Relaxed surfaces of Sr4Li4Sb3As (Pm)

Miller indices refer to the conventional cell with roughly a = 7.9 Å, b = 4.7 Å, c = 8.4 Å, beta = 90.1°. A slab's termination, or an adsorbate's site, needn't be the most stable one. Unless it was free, the lattice is the bulk crystal's, which may come from another functional.

A (101) slab (2 As, 8 Li, 6 Sb and 8 Sr atoms), relaxed in r2SCAN+rVV10 with the first 12 atoms held:
24
Lattice="4.7343 0 0 0 11.5314 0 0 0 24.7673" pbc="T T F"
Li 2.367 0.046 9.939
Sb 0 6.34 10.269
Li 2.367 4.934 10.922
Sr 0 2.777 11.244
Sr 2.367 8.566 11.228
Sb 0 10.975 11.33
As 2.367 3.59 13.438
Sr 2.367 0.365 13.59
Sr 0 5.941 13.578
Li 0 9.604 13.935
Sb 2.367 8.205 14.537
Li 0 2.964 14.726
Sr 0 0.269 7.794
Sr 2.367 6.608 7.963
As 2.367 9.627 8.068
Li 0 3.995 8.391
Sb 2.367 2.768 8.647
Li 0 8.99 9.001
Li 2.367 5.442 15.702
Sb 0 0.201 16.133
Li 2.367 10.48 16.311
Sb 0 4.864 16.943
Sr 0 8.034 16.85
Sr 2.367 2.563 17.074

A (100) slab (2 As, 8 Li, 6 Sb and 8 Sr atoms), relaxed in r2SCAN+rVV10 with the first 10 atoms held:
24
Lattice="4.7343 0 0 0 8.3498 0 0 0 31.2018" pbc="T T F"
Li 2.367 2.708 12.752
Sb 0 1.314 13.349
Sb 2.367 5.448 13.776
Li 0 6.878 14.3
Sr 2.367 0.43 15.624
Sr 0 3.795 15.578
Li 2.367 5.584 16.826
Sb 0 7.053 17.317
As 2.367 2.878 17.73
Li 0 1.538 18.235
Sr 2.367 0.595 8.009
Li 2.367 5.223 8.927
Sb 0 7.086 9.196
As 2.367 2.782 10.011
Li 0 1.578 10.333
Sr 0 4.458 11.439
Sr 2.367 8.003 11.643
Sr 0 4.455 19.403
Sr 2.367 8.011 19.607
Li 2.367 2.68 20.687
Sb 0 1.363 21.176
Sb 2.367 5.437 21.854
Li 0 7.143 22.18
Sr 0 3.723 23.188

A (001) slab (2 As, 8 Li, 6 Sb and 8 Sr atoms), relaxed in r2SCAN+rVV10 with the first 11 atoms held:
24
Lattice="4.7343 0 0 0 7.9241 0 0 0 31.4181" pbc="T T F"
Sb 0 1.765 12.797
Li 0 6.671 12.962
Li 2.367 1.268 14.265
Sb 2.367 6.141 14.391
Sr 0 3.885 15.368
Sr 0 0.014 16.05
As 2.367 2.163 16.974
Li 2.367 5.109 17.127
Li 0 2.663 18.316
Sb 0 5.7 18.522
Sr 2.367 0.048 19.414
Sr 0 0.409 7.924
Li 2.367 4.668 8.678
As 2.367 2.085 8.775
Li 0 2.993 9.669
Sb 0 5.778 10.002
Sr 2.367 0.036 11.125
Sr 2.367 3.956 11.823
Sr 2.367 3.984 20.206
Sb 0 1.771 21.237
Li 0 6.884 21.673
Li 2.367 0.831 22.57
Sb 2.367 6.028 22.828
Sr 0 4.092 23.577

A (10-1) slab (2 As, 8 Li, 6 Sb and 8 Sr atoms), relaxed in r2SCAN+rVV10 with the first 12 atoms held:
24
Lattice="4.7343 0 0 0 11.4912 0 0 0 24.8299" pbc="T T F"
Li 2.367 3.163 10.003
Sb 0 8.515 10.299
Li 2.367 9.936 10.828
Sr 0 0.563 11.147
Sr 2.367 6.306 11.337
Sb 0 3.888 11.372
Sb 2.367 11.214 13.458
Sr 2.367 3.047 13.646
Sr 0 8.775 13.623
Li 0 5.308 13.991
As 2.367 6.627 14.55
Li 0 0.397 14.824
Sr 0 2.829 7.782
Sb 2.367 5.158 7.851
Sr 2.367 8.346 7.986
Li 0 10.894 8.426
As 2.367 0.483 8.779
Li 0 5.814 9.044
Li 2.367 9.227 15.801
Sb 0 3.174 16.199
Li 2.367 4.458 16.28
Sr 0 6.746 16.774
Sb 0 9.913 16.988
Sr 2.367 0.742 17.108

A (10-2) slab (3 As, 12 Li, 9 Sb and 12 Sr atoms), relaxed in r2SCAN+rVV10 with the first 15 atoms held:
36
Lattice="4.7343 0 0 0 17.8874 0 0 0 26.472" pbc="T T F"
Li 2.367 1.457 11.399
Li 0 4.295 11.374
Sr 0 16.515 11.645
Li 0 9.212 12.167
Sb 0 1.703 12.929
Sr 0 12.613 12.934
As 2.367 10.281 13.12
Sb 0 6.43 13.402
Sb 2.367 14.976 13.563
Sr 2.367 4.004 13.674
Li 2.367 7.604 14.36
Sr 2.367 0.175 14.811
Li 2.367 12.337 15.098
Li 0 15.175 15.073
Sr 0 9.507 15.344
Li 2.367 8.706 7.831
Sr 0 5.629 8.156
Li 0 16.01 8.535
Sb 0 8.728 9.092
Sr 0 1.535 9.265
As 2.367 17.417 9.491
Sb 2.367 4.138 9.676
Sb 0 13.506 9.771
Sr 2.367 11.338 9.912
Li 2.367 14.813 9.943
Sr 2.367 7.266 11.133
Li 0 2.097 16.254
As 2.367 3.254 16.577
Sr 0 5.255 16.736
Sb 0 12.547 16.8
Sb 0 17.303 17.158
Sr 2.367 15.127 17.272
Sb 2.367 7.984 17.42
Li 2.367 1.031 17.915
Sr 2.367 11.07 18.364
Li 0 8.06 18.637

A (102) slab (6 As, 24 Li, 18 Sb and 24 Sr atoms), relaxed in r2SCAN+rVV10 with the first 28 atoms held:
72
Lattice="9.4685 0 0 0 17.9391 0 0 0 26.4648" pbc="T T F"
Li 0 3.094 11.388
Li 4.734 3.094 11.388
Li 2.367 5.812 11.474
Li 7.101 5.812 11.474
Sr 0 8.818 11.838
Sr 4.734 8.818 11.838
Li 0 16.147 12.204
Li 4.734 16.147 12.204
Sb 0 5.687 12.985
Sb 4.734 5.687 12.985
Sr 0 12.561 13.037
Sr 4.734 12.561 13.037
Sb 2.367 15.013 13.221
Sb 7.101 15.013 13.221
Sb 0 0.956 13.463
Sb 4.734 0.956 13.463
Sr 2.367 3.372 13.658
Sr 7.101 3.372 13.658
As 2.367 10.289 13.656
As 7.101 10.289 13.656
Li 2.367 17.772 14.53
Li 7.101 17.772 14.53
Sr 2.367 7.282 14.832
Sr 7.101 7.282 14.832
Li 0 10.108 15.077
Li 4.734 10.108 15.077
Li 2.367 12.826 15.163
Li 7.101 12.826 15.163
Li 0 13.874 7.834
Li 2.438 16.737 7.803
Li 7.031 16.737 7.803
Sr 0 1.831 8.328
Sr 4.734 1.881 8.336
Li 0 9.29 8.554
Li 4.734 9.302 8.58
Sb 0 16.505 8.932
Sb 4.734 16.673 9.163
Sr 0 5.68 9.355
Sr 4.734 5.707 9.363
Sb 2.356 7.889 9.436
Sb 7.112 7.889 9.436
Sb 0 11.967 9.685
As 2.352 3.146 9.81
As 7.117 3.146 9.81
Sb 4.734 11.81 9.839
Li 2.356 10.611 9.991
Li 7.113 10.611 9.991
Sr 2.517 14.083 10.035
Sr 6.951 14.083 10.035
Sr 2.379 0.199 11.219
Sr 7.09 0.199 11.219
Sr 4.734 15.876 15.428
Sr 0 15.963 15.554
Li 0 5.301 16.355
Li 4.734 5.305 16.422
Sr 4.734 1.848 16.764
Sb 2.34 4.047 16.818
Sb 7.128 4.047 16.818
Sb 0 12.776 16.823
Sb 4.734 12.77 16.88
Sr 0 1.691 17.068
Sb 0 8.06 17.149
Sb 4.734 8.047 17.157
As 2.488 17.247 17.208
As 6.98 17.247 17.208
Sr 2.371 10.261 17.311
Sr 7.098 10.261 17.311
Li 2.361 6.546 18.031
Li 7.107 6.546 18.031
Sr 2.335 14.461 18.295
Sr 7.134 14.461 18.295
Li 4.734 17.162 18.373

A (111) slab (3 As, 12 Li, 9 Sb and 12 Sr atoms), relaxed in r2SCAN+rVV10 with the first 15 atoms held:
36
Lattice="9.2306 0 0 2.4031 9.2928 0 0 0 26.2196" pbc="T T F"
Sr 8.192 6.174 11.216
Li 1.352 3.385 11.444
Li 4.731 4.88 11.352
Sr 7.071 2.093 11.546
Li 7.142 9.097 11.947
Sb 3.943 2.557 12.762
Sr 1.281 0.488 13.05
As 5.499 7.112 12.953
Sr 2.44 5.874 13.383
Sb 9.75 8.599 13.437
Sb 8.914 3.895 13.653
Li 8.028 6.586 14.378
Sr 5.763 4.39 14.868
Li 2.303 3.096 15.003
Li 8.155 1.601 15.095
Li 3.964 5.278 7.858
Sr 9.355 3.775 8.037
Li 7.62 7.006 8.034
Li 7.313 0.725 8.38
Sb 6.347 4.585 8.785
Sr 3.761 2.262 9.485
As 7.803 8.955 9.485
Sb 0.567 1.119 9.622
Sb 2.11 5.607 9.731
Sr 4.858 7.711 9.933
Li 10.434 8.322 10.503
Sr 4.571 0.173 15.272
Sb 1.424 0.801 16.379
As 2.995 5.177 16.601
Li 4.629 7.3 16.588
Sr 10.38 8.135 16.93
Sr 9.169 4.037 17.009
Sb 7.383 6.738 17.04
Sb 6.441 2.102 17.262
Li 5.718 4.873 17.937
Sr 3.443 2.506 18.17

A (010) slab (6 As, 24 Li, 18 Sb and 24 Sr atoms), relaxed in r2SCAN+rVV10:
72
Lattice="11.4912 0 0 0.6028 11.5156 0 0 0 29.6028" pbc="T T F"
Li 4.967 0.308 6.802
Sb 6.602 9.279 7.574
Li 7.54 0.459 7.717
Sr 5.953 5.433 7.739
As 5.582 2.399 7.893
Sr 3.501 9.013 7.871
Li 7.606 2.885 9.273
Sb 3.325 6.427 9.84
Sr 9.021 8.89 9.914
Li 11.512 1.481 9.956
Sr 3.439 2.985 10.035
Sb 8.216 5.55 10.022
Li 5.999 7.837 10.006
Sb 8.95 0.578 10.121
Sb 2.712 11.141 10.099
Sr 5.521 0.055 10.16
Sr 11.433 5.574 10.262
Li 1.396 8.635 10.42
Sb 0.78 3.223 12.304
Sr 5.74 5.381 12.349
Sr 8.866 3.045 12.356
Li 2.152 5.872 12.396
Li 8.837 6.793 12.419
As 11.408 7.915 12.368
Li 7.569 0.07 12.509
Li 2.789 0.957 12.474
Sr 3.598 8.901 12.504
Sb 6.841 9.035 12.467
Sr 11.713 11.11 12.461
As 5.325 2.191 12.605
Sr 11.429 5.593 14.742
Sb 3.504 6.435 14.741
Li 0.119 1.871 14.778
Li 6.687 2.754 14.82
Sr 3.214 3.112 14.773
Sb 8.101 5.353 14.761
Li 6.166 7.629 14.825
Li 1.243 8.512 14.783
Sr 9.261 8.87 14.83
Sb 2.657 11.111 14.842
Sb 8.949 0.677 14.862
Sr 5.985 11.351 14.861
As 11.372 7.949 16.998
Sr 9.042 3.144 17.099
Sb 0.794 3.277 17.136
Sr 5.666 5.352 17.141
Li 2.125 5.828 17.094
Li 8.836 6.715 17.128
Li 7.597 0.114 17.206
Li 2.79 1.036 17.184
As 5.361 2.157 17.235
Sr 3.422 8.803 17.247
Sb 6.827 8.981 17.299
Sr 11.787 11.139 17.254
Li 6.84 2.877 19.183
Sr 5.989 11.332 19.34
Sr 11.568 5.813 19.443
Sb 8.156 5.383 19.504
Sb 3.506 6.335 19.482
Li 11.443 2.08 19.597
Li 6.068 7.239 19.647
Sr 9.486 8.743 19.568
Sb 2.772 11.308 19.581
Sr 2.974 3.132 19.689
Sb 8.77 0.669 19.763
Li 2.161 8.642 20.33
Sr 8.945 3.256 21.732
As 11.629 8.157 21.71
Li 2.096 6.217 21.886
Sr 12 11.191 21.864
Sb 0.555 3.521 22.029
Li 11.014 6.066 22.8
